Relaxed surfaces of CoPdPt2 (P4/mmm)

Miller indices refer to the conventional cell with roughly a = 3.9 Å, c = 3.9 Å. A slab's termination, or an adsorbate's site, needn't be the most stable one. Unless it was free, the lattice is the bulk crystal's, which may come from another functional.

A (111) slab (8 Co, 8 Pd and 16 Pt atoms), relaxed in r2SCAN:
32
Lattice="5.4588 0 0 0 9.4643 0 0 0 20.9689" pbc="T T F"
Pd 0 1.542 7.088
Pd 2.729 6.274 7.088
Co 2.729 1.566 7.201
Pt 1.385 3.923 7.17
Pt 4.074 3.923 7.17
Co 0 6.298 7.201
Pt 1.345 8.655 7.17
Pt 4.114 8.655 7.17
Co 2.729 4.705 9.317
Co 0 9.437 9.317
Pt 1.353 2.346 9.384
Pt 4.106 2.346 9.384
Pd 0 4.719 9.391
Pt 1.377 7.079 9.384
Pt 4.082 7.079 9.384
Pd 2.729 9.451 9.391
Pt 1.353 0.83 11.585
Pt 4.106 0.83 11.585
Pd 2.729 3.19 11.577
Pt 1.377 5.562 11.585
Pt 4.082 5.562 11.585
Pd 0 7.922 11.577
Co 0 3.204 11.652
Co 2.729 7.936 11.652
Co 2.729 1.61 13.768
Pt 1.345 3.986 13.799
Pt 4.114 3.986 13.799
Co 0 6.342 13.768
Pt 1.385 8.718 13.799
Pt 4.074 8.718 13.799
Pd 0 1.635 13.881
Pd 2.729 6.367 13.881

A (111) slab with O added as an adsorbate (16 Co, 1 O, 16 Pd and 32 Pt atoms, net moment 0.3 μB), relaxed in r2SCAN with the first 32 atoms held:
65
Lattice="-10.9176 0 0 -5.4588 -9.4643 0 0 0 20.9689" pbc="T T F"
Pd -10.918 -7.922 5.838
Pd -5.459 -7.922 5.838
Pd -8.188 -3.19 5.838
Pd -2.729 -3.19 5.838
Pt -12.302 -5.541 5.92
Pt -9.533 -5.541 5.92
Pt -6.844 -5.541 5.92
Pt -4.074 -5.541 5.92
Pt -9.573 -0.809 5.92
Pt -6.803 -0.809 5.92
Pt -4.114 -0.809 5.92
Pt -1.345 -0.809 5.92
Co -13.647 -7.898 5.951
Co -8.188 -7.898 5.951
Co -10.918 -3.166 5.951
Co -5.459 -3.166 5.951
Pt -12.27 -7.118 8.134
Pt -9.565 -7.118 8.134
Pt -6.812 -7.118 8.134
Pt -4.106 -7.118 8.134
Co -13.647 -4.76 8.067
Co -8.188 -4.76 8.067
Pd -10.918 -4.746 8.141
Pd -5.459 -4.746 8.141
Pt -9.541 -2.386 8.134
Pt -6.835 -2.386 8.134
Pt -4.082 -2.386 8.134
Pt -1.377 -2.386 8.134
Co -10.918 -0.027 8.067
Pd -8.188 -0.013 8.141
Co -5.459 -0.027 8.067
Pd -2.729 -0.013 8.141
Pt -15.025 -8.639 10.322
Pt -12.269 -8.639 10.322
Pt -9.561 -8.64 10.346
Pt -6.816 -8.64 10.346
Pd -13.647 -6.274 10.325
Pt -12.29 -3.903 10.335
Pt -9.537 -3.9 10.333
Pt -6.839 -3.9 10.333
Pt -4.087 -3.903 10.335
Pd -10.934 -1.546 10.348
Pd -5.442 -1.546 10.348
Co -10.917 -6.258 10.398
Pd -8.188 -6.291 10.356
Co -5.459 -6.258 10.398
Co -8.188 -1.532 10.389
Co -2.729 -1.533 10.39
Co -13.647 -7.845 12.507
Co -10.908 -3.108 12.513
Co -5.468 -3.108 12.513
Pt -9.499 -0.733 12.538
Pt -6.877 -0.733 12.538
Pd -10.962 -7.807 12.611
Pd -5.414 -7.807 12.611
Co -8.188 -7.746 12.592
Pt -12.269 -5.47 12.551
Pt -9.595 -5.456 12.554
Pt -6.781 -5.456 12.554
Pt -4.107 -5.47 12.551
Pd -8.188 -3.101 12.635
Pd -2.729 -3.116 12.62
Pt -4.185 -0.796 12.587
Pt -1.274 -0.796 12.587
O -8.188 -9.293 13.643

A (111) slab with O added as an adsorbate (16 Co, 1 O, 16 Pd and 32 Pt atoms, net moment 0.3 μB), relaxed in r2SCAN with the first 32 atoms held:
65
Lattice="-10.9176 0 0 -5.4588 -9.4643 0 0 0 20.9689" pbc="T T F"
Pd -10.918 -7.922 5.838
Pd -5.459 -7.922 5.838
Pd -8.188 -3.19 5.838
Pd -2.729 -3.19 5.838
Pt -12.302 -5.541 5.92
Pt -9.533 -5.541 5.92
Pt -6.844 -5.541 5.92
Pt -4.074 -5.541 5.92
Pt -9.573 -0.809 5.92
Pt -6.803 -0.809 5.92
Pt -4.114 -0.809 5.92
Pt -1.345 -0.809 5.92
Co -13.647 -7.898 5.951
Co -8.188 -7.898 5.951
Co -10.918 -3.166 5.951
Co -5.459 -3.166 5.951
Pt -12.27 -7.118 8.134
Pt -9.565 -7.118 8.134
Pt -6.812 -7.118 8.134
Pt -4.106 -7.118 8.134
Co -13.647 -4.76 8.067
Co -8.188 -4.76 8.067
Pd -10.918 -4.746 8.141
Pd -5.459 -4.746 8.141
Pt -9.541 -2.386 8.134
Pt -6.835 -2.386 8.134
Pt -4.082 -2.386 8.134
Pt -1.377 -2.386 8.134
Co -10.918 -0.027 8.067
Pd -8.188 -0.013 8.141
Co -5.459 -0.027 8.067
Pd -2.729 -0.013 8.141
Pt -15.024 -8.633 10.341
Pt -9.568 -8.635 10.339
Pd -13.658 -6.269 10.342
Pd -8.201 -6.27 10.319
Pt -12.307 -3.897 10.332
Pt -9.552 -3.892 10.339
Pt -6.842 -3.904 10.333
Pd -10.932 -1.529 10.311
Pd -5.464 -1.546 10.323
Pt -12.286 -8.621 10.36
Pt -6.814 -8.607 10.364
Co -10.919 -6.257 10.402
Co -5.469 -6.265 10.396
Pt -4.104 -3.921 10.375
Co -8.192 -1.531 10.398
Co -2.741 -1.531 10.4
Co -8.197 -7.859 12.521
Pt -6.828 -5.482 12.539
Pt -12.202 -5.437 12.539
Co -10.916 -3.114 12.513
Co -5.46 -3.14 12.517
Pt -9.54 -0.805 12.529
Pt -6.842 -0.763 12.55
Pt -1.406 -0.774 12.541
Co -13.594 -7.885 12.597
Pd -10.907 -7.831 12.633
Pt -9.557 -5.476 12.554
Pt -4.099 -5.409 12.615
Pd -8.176 -3.112 12.631
Pd -2.729 -3.078 12.631
Pt -4.082 -0.748 12.553
Pd -5.521 -7.889 12.653
O -14.833 -7.095 13.705

A (111) slab with O added as an adsorbate (16 Co, 1 O, 16 Pd and 32 Pt atoms, net moment 0.9 μB), relaxed in r2SCAN with the first 32 atoms held:
65
Lattice="-10.9176 0 0 -5.4588 -9.4643 0 0 0 20.9689" pbc="T T F"
Pd -10.918 -7.922 5.838
Pd -5.459 -7.922 5.838
Pd -8.188 -3.19 5.838
Pd -2.729 -3.19 5.838
Pt -12.302 -5.541 5.92
Pt -9.533 -5.541 5.92
Pt -6.844 -5.541 5.92
Pt -4.074 -5.541 5.92
Pt -9.573 -0.809 5.92
Pt -6.803 -0.809 5.92
Pt -4.114 -0.809 5.92
Pt -1.345 -0.809 5.92
Co -13.647 -7.898 5.951
Co -8.188 -7.898 5.951
Co -10.918 -3.166 5.951
Co -5.459 -3.166 5.951
Pt -12.27 -7.118 8.134
Pt -9.565 -7.118 8.134
Pt -6.812 -7.118 8.134
Pt -4.106 -7.118 8.134
Co -13.647 -4.76 8.067
Co -8.188 -4.76 8.067
Pd -10.918 -4.746 8.141
Pd -5.459 -4.746 8.141
Pt -9.541 -2.386 8.134
Pt -6.835 -2.386 8.134
Pt -4.082 -2.386 8.134
Pt -1.377 -2.386 8.134
Co -10.918 -0.027 8.067
Pd -8.188 -0.013 8.141
Co -5.459 -0.027 8.067
Pd -2.729 -0.013 8.141
Pt -15.035 -8.624 10.328
Pt -6.8 -8.624 10.328
Pd -13.644 -6.27 10.322
Pd -8.191 -6.27 10.322
Pt -12.3 -3.904 10.322
Pt -9.536 -3.904 10.322
Pd -10.918 -1.544 10.303
Pd -5.459 -1.512 10.33
Pt -12.291 -8.641 10.357
Pt -9.544 -8.641 10.357
Co -10.918 -6.253 10.396
Co -5.459 -6.249 10.402
Pt -6.827 -3.879 10.364
Pt -4.09 -3.879 10.364
Co -8.19 -1.52 10.404
Co -2.728 -1.52 10.404
Co -13.654 -7.869 12.516
Co -8.181 -7.869 12.516
Pt -12.259 -5.464 12.547
Pt -9.576 -5.464 12.547
Pt -6.813 -5.499 12.548
Pt -4.104 -5.499 12.548
Co -5.459 -3.265 12.548
Co -10.918 -3.109 12.504
Pt -9.566 -0.743 12.531
Pt -1.352 -0.743 12.531
Pd -10.918 -7.785 12.612
Pd -5.459 -7.829 12.645
Pd -8.246 -3.097 12.632
Pd -2.672 -3.097 12.632
Pt -6.912 -0.68 12.618
Pt -4.006 -0.68 12.618
O -5.459 -1.785 13.61
